Relaxed structures from a DFT study of CO2 adsorbed on Si-terminated NiSi2(111)

They can include metastable forms and reference structures, such as a clean host or a free molecule. Learned potentials proposed many of the starting structures, and made any amorphous part.

A slab (CNi36O2Si72), relaxed in rev-vdW-DF2 with the first 54 atoms held:
111
Lattice="11.5344 0 0 -5.7672 9.9891 0 0 0 27.5" pbc="T T F"
Si 0 2.22 6
Si 3.845 2.22 6
Si 7.69 2.22 6
Si -1.922 5.55 6
Si 1.922 5.55 6
Si 5.767 5.55 6
Si -3.845 8.879 6
Si 0 8.879 6
Si 3.845 8.879 6
Ni 1.922 1.11 6.785
Ni 5.767 1.11 6.785
Ni 9.612 1.11 6.785
Ni 0 4.44 6.785
Ni 3.845 4.44 6.785
Ni 7.69 4.44 6.785
Ni -1.922 7.769 6.785
Ni 1.922 7.769 6.785
Ni 5.767 7.769 6.785
Si 0 0 7.57
Si 3.845 0 7.57
Si 7.69 0 7.57
Si -1.922 3.33 7.57
Si 1.922 3.33 7.57
Si 5.767 3.33 7.57
Si -3.845 6.659 7.57
Si 0 6.659 7.57
Si 3.845 6.659 7.57
Si 1.922 1.11 9.139
Si 5.767 1.11 9.139
Si 9.612 1.11 9.139
Si 0 4.44 9.139
Si 3.845 4.44 9.139
Si 7.69 4.44 9.139
Si -1.922 7.769 9.139
Si 1.922 7.769 9.139
Si 5.767 7.769 9.139
Ni 0 0 9.924
Ni 3.845 0 9.924
Ni 7.69 0 9.924
Ni -1.922 3.33 9.924
Ni 1.922 3.33 9.924
Ni 5.767 3.33 9.924
Ni -3.845 6.659 9.924
Ni 0 6.659 9.924
Ni 3.845 6.659 9.924
Si 0 2.22 10.709
Si 3.845 2.22 10.709
Si 7.69 2.22 10.709
Si -1.922 5.55 10.709
Si 1.922 5.55 10.709
Si 5.767 5.55 10.709
Si -3.845 8.879 10.709
Si 0 8.879 10.709
Si 3.845 8.879 10.709
Si -1.899 3.304 12.277
Si 1.96 3.307 12.277
Si 5.797 3.312 12.275
Si -3.828 6.66 12.269
Si 0.03 6.651 12.271
Si 3.892 6.66 12.27
Si -5.735 9.959 12.281
Si -1.89 9.969 12.277
Si 1.955 9.966 12.276
Ni 0.033 2.17 13.049
Ni -1.924 5.553 13.029
Ni 1.99 5.558 13.03
Ni 3.882 2.195 13.055
Ni 7.715 2.191 13.053
Ni 5.801 5.537 13.069
Ni -3.802 8.866 13.098
Ni 0.034 8.857 13.068
Ni 3.873 8.866 13.098
Si 0.034 4.43 13.66
Si 3.884 4.416 13.847
Si 7.72 4.414 13.848
Si 1.964 1.099 13.892
Si 5.801 1.083 13.865
Si 9.642 1.099 13.893
Si -1.881 7.748 13.892
Si 1.954 7.751 13.892
Si 5.803 7.755 13.886
Si 3.928 2.166 15.443
Si 7.712 2.166 15.438
Si -1.888 5.522 15.396
Si 1.996 5.523 15.397
Si 0.054 2.141 15.455
Si 5.819 5.522 15.454
Si -3.771 8.842 15.495
Si 0.054 8.843 15.46
Si 3.879 8.84 15.495
Ni 0.052 4.381 15.867
Ni 3.9 4.391 16.149
Ni 7.742 4.39 16.149
Ni 1.996 1.098 16.214
Ni 5.821 1.059 16.174
Ni 9.646 1.097 16.214
Ni -1.831 7.687 16.223
Ni 1.941 7.687 16.223
Ni 5.822 7.747 16.192
Si 5.821 3.291 16.902
Si -1.833 3.378 16.916
Si 1.939 3.379 16.915
Si -3.787 6.601 16.926
Si 3.894 6.601 16.928
Si -1.863 9.937 16.924
Si 1.967 9.939 16.92
Si -5.714 9.976 16.941
Si 0.054 6.476 17.047
C 0.051 4.643 17.836
O -1.11 4.083 18.345
O 1.213 4.082 18.342

A slab (CNi36O2Si72), relaxed in rev-vdW-DF2 with the first 54 atoms held:
111
Lattice="11.5344 0 0 -5.7672 9.9891 0 0 0 27.5" pbc="T T F"
Si 0 2.22 6
Si 3.845 2.22 6
Si 7.69 2.22 6
Si -1.922 5.55 6
Si 1.922 5.55 6
Si 5.767 5.55 6
Si -3.845 8.879 6
Si 0 8.879 6
Si 3.845 8.879 6
Ni 1.922 1.11 6.785
Ni 5.767 1.11 6.785
Ni 9.612 1.11 6.785
Ni 0 4.44 6.785
Ni 3.845 4.44 6.785
Ni 7.69 4.44 6.785
Ni -1.922 7.769 6.785
Ni 1.922 7.769 6.785
Ni 5.767 7.769 6.785
Si 0 0 7.57
Si 3.845 0 7.57
Si 7.69 0 7.57
Si -1.922 3.33 7.57
Si 1.922 3.33 7.57
Si 5.767 3.33 7.57
Si -3.845 6.659 7.57
Si 0 6.659 7.57
Si 3.845 6.659 7.57
Si 1.922 1.11 9.139
Si 5.767 1.11 9.139
Si 9.612 1.11 9.139
Si 0 4.44 9.139
Si 3.845 4.44 9.139
Si 7.69 4.44 9.139
Si -1.922 7.769 9.139
Si 1.922 7.769 9.139
Si 5.767 7.769 9.139
Ni 0 0 9.924
Ni 3.845 0 9.924
Ni 7.69 0 9.924
Ni -1.922 3.33 9.924
Ni 1.922 3.33 9.924
Ni 5.767 3.33 9.924
Ni -3.845 6.659 9.924
Ni 0 6.659 9.924
Ni 3.845 6.659 9.924
Si 0 2.22 10.709
Si 3.845 2.22 10.709
Si 7.69 2.22 10.709
Si -1.922 5.55 10.709
Si 1.922 5.55 10.709
Si 5.767 5.55 10.709
Si -3.845 8.879 10.709
Si 0 8.879 10.709
Si 3.845 8.879 10.709
Si -1.889 3.31 12.271
Si 1.956 3.31 12.271
Si 5.801 3.31 12.271
Si -3.811 6.639 12.271
Si 0.034 6.639 12.271
Si 3.879 6.64 12.271
Si -5.733 9.969 12.271
Si -1.889 9.969 12.271
Si 1.956 9.969 12.271
Ni 0.037 2.199 13.065
Ni 3.881 2.199 13.065
Ni 7.726 2.199 13.065
Ni -1.886 5.528 13.065
Ni 1.96 5.528 13.064
Ni 5.803 5.529 13.065
Ni -3.808 8.858 13.064
Ni 0.037 8.857 13.064
Ni 3.881 8.858 13.063
Si 0.04 4.417 13.85
Si 7.728 4.417 13.85
Si 1.962 1.087 13.851
Si 5.806 1.087 13.851
Si 9.651 1.087 13.85
Si 3.884 4.417 13.852
Si -1.884 7.747 13.851
Si 1.962 7.746 13.851
Si 5.806 7.747 13.851
Si 0.055 2.188 15.444
Si 3.9 2.187 15.444
Si 7.744 2.188 15.444
Si -1.867 5.518 15.443
Si 1.979 5.517 15.443
Si 5.821 5.518 15.444
Si -3.789 8.847 15.443
Si 0.054 8.847 15.442
Si 3.9 8.846 15.441
Ni 1.977 1.077 16.159
Ni 5.822 1.077 16.157
Ni 9.667 1.077 16.158
Ni 0.057 4.408 16.156
Ni 3.9 4.407 16.16
Ni 7.744 4.408 16.156
Ni -1.867 7.737 16.159
Ni 1.978 7.737 16.158
Ni 5.822 7.737 16.159
Si -1.867 3.301 16.876
Si 1.977 3.297 16.885
Si 5.823 3.296 16.885
Si -3.79 6.627 16.883
Si 0.055 6.627 16.882
Si 3.9 6.627 16.884
Si -5.712 9.957 16.881
Si -1.867 9.957 16.884
Si 1.976 9.956 16.878
O 8.286 1.73 20.026
O 10.607 1.461 20.134
C 9.447 1.597 20.077

A slab (CNi36O2Si72), relaxed in rev-vdW-DF2 with the first 54 atoms held:
111
Lattice="11.5344 0 0 -5.7672 9.9891 0 0 0 27.5" pbc="T T F"
Si 0 2.22 6
Si 3.845 2.22 6
Si 7.69 2.22 6
Si -1.922 5.55 6
Si 1.922 5.55 6
Si 5.767 5.55 6
Si -3.845 8.879 6
Si 0 8.879 6
Si 3.845 8.879 6
Ni 1.922 1.11 6.785
Ni 5.767 1.11 6.785
Ni 9.612 1.11 6.785
Ni 0 4.44 6.785
Ni 3.845 4.44 6.785
Ni 7.69 4.44 6.785
Ni -1.922 7.769 6.785
Ni 1.922 7.769 6.785
Ni 5.767 7.769 6.785
Si 0 0 7.57
Si 3.845 0 7.57
Si 7.69 0 7.57
Si -1.922 3.33 7.57
Si 1.922 3.33 7.57
Si 5.767 3.33 7.57
Si -3.845 6.659 7.57
Si 0 6.659 7.57
Si 3.845 6.659 7.57
Si 1.922 1.11 9.139
Si 5.767 1.11 9.139
Si 9.612 1.11 9.139
Si 0 4.44 9.139
Si 3.845 4.44 9.139
Si 7.69 4.44 9.139
Si -1.922 7.769 9.139
Si 1.922 7.769 9.139
Si 5.767 7.769 9.139
Ni 0 0 9.924
Ni 3.845 0 9.924
Ni 7.69 0 9.924
Ni -1.922 3.33 9.924
Ni 1.922 3.33 9.924
Ni 5.767 3.33 9.924
Ni -3.845 6.659 9.924
Ni 0 6.659 9.924
Ni 3.845 6.659 9.924
Si 0 2.22 10.709
Si 3.845 2.22 10.709
Si 7.69 2.22 10.709
Si -1.922 5.55 10.709
Si 1.922 5.55 10.709
Si 5.767 5.55 10.709
Si -3.845 8.879 10.709
Si 0 8.879 10.709
Si 3.845 8.879 10.709
Si -1.887 3.311 12.279
Si 1.952 3.309 12.278
Si 5.8 3.308 12.28
Si -3.812 6.635 12.269
Si 0.032 6.642 12.268
Si 3.876 6.635 12.27
Si -5.736 9.97 12.268
Si -1.894 9.974 12.275
Si 1.957 9.974 12.275
Ni -3.817 8.854 13.044
Ni 3.883 8.854 13.045
Ni 0.034 2.192 13.08
Ni 3.875 2.203 13.072
Ni 7.728 2.203 13.072
Ni -1.883 5.533 13.066
Ni 1.952 5.532 13.066
Ni 5.801 5.527 13.061
Ni 0.033 8.859 13.055
Si 5.804 1.093 13.847
Si 5.804 7.744 13.844
Si 1.962 1.081 13.872
Si 9.644 1.082 13.872
Si 0.036 4.42 13.864
Si 3.877 4.421 13.856
Si 7.73 4.422 13.855
Si -1.888 7.753 13.851
Si 1.961 7.753 13.85
Si 5.82 5.495 15.438
Si -3.843 8.826 15.407
Si 0.053 8.826 15.42
Si 3.949 8.827 15.411
Si 0.053 2.197 15.465
Si 3.889 2.192 15.461
Si 7.75 2.192 15.462
Si -1.864 5.536 15.45
Si 1.969 5.536 15.451
Ni 5.819 1.052 16.148
Ni 1.963 1.06 16.186
Ni 9.678 1.061 16.187
Ni 0.054 4.43 16.172
Ni 3.882 4.405 16.16
Ni 7.759 4.405 16.159
Ni 5.821 7.703 16.163
Ni -1.882 7.773 16.161
Ni 1.991 7.774 16.159
Si -1.858 3.295 16.916
Si 1.963 3.293 16.916
Si -3.776 6.634 16.886
Si 3.882 6.633 16.887
Si 0.055 6.658 16.925
Si -5.714 9.93 16.916
Si -1.94 9.951 16.938
Si 2.046 9.952 16.94
Si 5.82 3.345 16.957
C 5.818 0.55 17.974
O 4.685 0.223 18.54
O 6.951 0.223 18.54

A slab (CNi36O2Si72), relaxed in rev-vdW-DF2 with the first 54 atoms held:
111
Lattice="11.5344 0 0 -5.7672 9.9891 0 0 0 27.5" pbc="T T F"
Si 0 2.22 6
Si 3.845 2.22 6
Si 7.69 2.22 6
Si -1.922 5.55 6
Si 1.922 5.55 6
Si 5.767 5.55 6
Si -3.845 8.879 6
Si 0 8.879 6
Si 3.845 8.879 6
Ni 1.922 1.11 6.785
Ni 5.767 1.11 6.785
Ni 9.612 1.11 6.785
Ni 0 4.44 6.785
Ni 3.845 4.44 6.785
Ni 7.69 4.44 6.785
Ni -1.922 7.769 6.785
Ni 1.922 7.769 6.785
Ni 5.767 7.769 6.785
Si 0 0 7.57
Si 3.845 0 7.57
Si 7.69 0 7.57
Si -1.922 3.33 7.57
Si 1.922 3.33 7.57
Si 5.767 3.33 7.57
Si -3.845 6.659 7.57
Si 0 6.659 7.57
Si 3.845 6.659 7.57
Si 1.922 1.11 9.139
Si 5.767 1.11 9.139
Si 9.612 1.11 9.139
Si 0 4.44 9.139
Si 3.845 4.44 9.139
Si 7.69 4.44 9.139
Si -1.922 7.769 9.139
Si 1.922 7.769 9.139
Si 5.767 7.769 9.139
Ni 0 0 9.924
Ni 3.845 0 9.924
Ni 7.69 0 9.924
Ni -1.922 3.33 9.924
Ni 1.922 3.33 9.924
Ni 5.767 3.33 9.924
Ni -3.845 6.659 9.924
Ni 0 6.659 9.924
Ni 3.845 6.659 9.924
Si 0 2.22 10.709
Si 3.845 2.22 10.709
Si 7.69 2.22 10.709
Si -1.922 5.55 10.709
Si 1.922 5.55 10.709
Si 5.767 5.55 10.709
Si -3.845 8.879 10.709
Si 0 8.879 10.709
Si 3.845 8.879 10.709
Si -1.888 3.31 12.271
Si 1.956 3.31 12.271
Si 5.801 3.31 12.271
Si -3.811 6.64 12.271
Si 0.034 6.64 12.271
Si 3.879 6.64 12.271
Si -5.733 9.969 12.271
Si -1.889 9.969 12.271
Si 1.956 9.969 12.271
Ni 0.037 2.198 13.065
Ni 3.882 2.199 13.064
Ni 7.726 2.199 13.064
Ni -1.886 5.528 13.065
Ni 1.959 5.528 13.063
Ni 5.803 5.529 13.065
Ni -3.808 8.858 13.065
Ni 0.037 8.858 13.064
Ni 3.881 8.857 13.065
Si 9.651 1.086 13.849
Si 7.728 4.417 13.849
Si 1.962 1.087 13.851
Si 5.806 1.087 13.851
Si 0.039 4.417 13.85
Si 3.883 4.417 13.851
Si -1.883 7.747 13.851
Si 1.961 7.746 13.851
Si 5.806 7.747 13.852
Si 0.055 2.187 15.444
Si 3.9 2.187 15.443
Si 7.744 2.187 15.442
Si -1.868 5.518 15.443
Si 1.978 5.518 15.441
Si 5.821 5.518 15.443
Si -3.79 8.847 15.444
Si 0.055 8.848 15.443
Si 3.9 8.846 15.443
Ni 1.978 1.078 16.158
Ni 5.822 1.078 16.159
Ni 9.667 1.076 16.156
Ni 0.056 4.408 16.157
Ni 3.9 4.407 16.158
Ni 7.743 4.408 16.155
Ni -1.867 7.737 16.159
Ni 1.977 7.737 16.158
Ni 5.823 7.737 16.16
Si -1.871 3.296 16.873
Si 1.978 3.297 16.88
Si 5.822 3.298 16.883
Si -3.789 6.627 16.885
Si 0.055 6.628 16.881
Si 3.9 6.627 16.884
Si -5.712 9.958 16.885
Si -1.868 9.957 16.884
Si 1.977 9.957 16.882
O 0.137 3.093 20.063
C -0.452 4.104 20.063
O -1.039 5.115 20.072

A slab (CNi36O2Si72), relaxed in rev-vdW-DF2 with the first 54 atoms held:
111
Lattice="11.5344 0 0 -5.7672 9.9891 0 0 0 27.5" pbc="T T F"
Si 0 2.22 6
Si 3.845 2.22 6
Si 7.69 2.22 6
Si -1.922 5.55 6
Si 1.922 5.55 6
Si 5.767 5.55 6
Si -3.845 8.879 6
Si 0 8.879 6
Si 3.845 8.879 6
Ni 1.922 1.11 6.785
Ni 5.767 1.11 6.785
Ni 9.612 1.11 6.785
Ni 0 4.44 6.785
Ni 3.845 4.44 6.785
Ni 7.69 4.44 6.785
Ni -1.922 7.769 6.785
Ni 1.922 7.769 6.785
Ni 5.767 7.769 6.785
Si 0 0 7.57
Si 3.845 0 7.57
Si 7.69 0 7.57
Si -1.922 3.33 7.57
Si 1.922 3.33 7.57
Si 5.767 3.33 7.57
Si -3.845 6.659 7.57
Si 0 6.659 7.57
Si 3.845 6.659 7.57
Si 1.922 1.11 9.139
Si 5.767 1.11 9.139
Si 9.612 1.11 9.139
Si 0 4.44 9.139
Si 3.845 4.44 9.139
Si 7.69 4.44 9.139
Si -1.922 7.769 9.139
Si 1.922 7.769 9.139
Si 5.767 7.769 9.139
Ni 0 0 9.924
Ni 3.845 0 9.924
Ni 7.69 0 9.924
Ni -1.922 3.33 9.924
Ni 1.922 3.33 9.924
Ni 5.767 3.33 9.924
Ni -3.845 6.659 9.924
Ni 0 6.659 9.924
Ni 3.845 6.659 9.924
Si 0 2.22 10.709
Si 3.845 2.22 10.709
Si 7.69 2.22 10.709
Si -1.922 5.55 10.709
Si 1.922 5.55 10.709
Si 5.767 5.55 10.709
Si -3.845 8.879 10.709
Si 0 8.879 10.709
Si 3.845 8.879 10.709
Si -1.889 3.31 12.272
Si 1.956 3.31 12.271
Si 5.801 3.31 12.271
Si -3.811 6.64 12.271
Si 0.034 6.64 12.271
Si 3.878 6.64 12.271
Si -5.733 9.969 12.271
Si -1.889 9.969 12.271
Si 1.956 9.969 12.271
Ni 0.036 2.198 13.064
Ni 3.881 2.199 13.064
Ni 7.726 2.198 13.064
Ni -1.886 5.528 13.065
Ni 1.959 5.528 13.064
Ni 5.803 5.528 13.064
Ni -3.808 8.858 13.064
Ni 0.036 8.858 13.064
Ni 3.881 8.859 13.064
Si 7.728 4.416 13.85
Si 1.961 7.747 13.85
Si 5.806 7.747 13.85
Si 1.961 1.087 13.852
Si 5.806 1.087 13.852
Si 9.651 1.088 13.852
Si 0.039 4.417 13.85
Si 3.883 4.417 13.851
Si -1.884 7.747 13.851
Si 0.055 2.188 15.443
Si 3.9 2.188 15.443
Si 7.744 2.188 15.443
Si -1.867 5.517 15.444
Si 1.978 5.517 15.443
Si 5.821 5.517 15.442
Si -3.791 8.847 15.443
Si 0.055 8.847 15.443
Si 3.9 8.849 15.443
Ni 1.978 1.077 16.159
Ni 5.822 1.077 16.159
Ni 9.667 1.079 16.16
Ni 0.056 4.407 16.156
Ni 3.9 4.407 16.159
Ni 7.744 4.407 16.156
Ni -1.867 7.737 16.158
Ni 1.979 7.738 16.157
Ni 5.821 7.738 16.156
Si -1.868 3.3 16.885
Si 1.977 3.297 16.884
Si 5.822 3.298 16.884
Si -3.793 6.627 16.877
Si 0.057 6.627 16.878
Si 3.9 6.628 16.882
Si -5.712 9.957 16.884
Si -1.868 9.958 16.882
Si 1.977 9.957 16.884
O -1.882 5.902 19.956
C -1.933 7.066 20.071
O -1.984 8.228 20.192
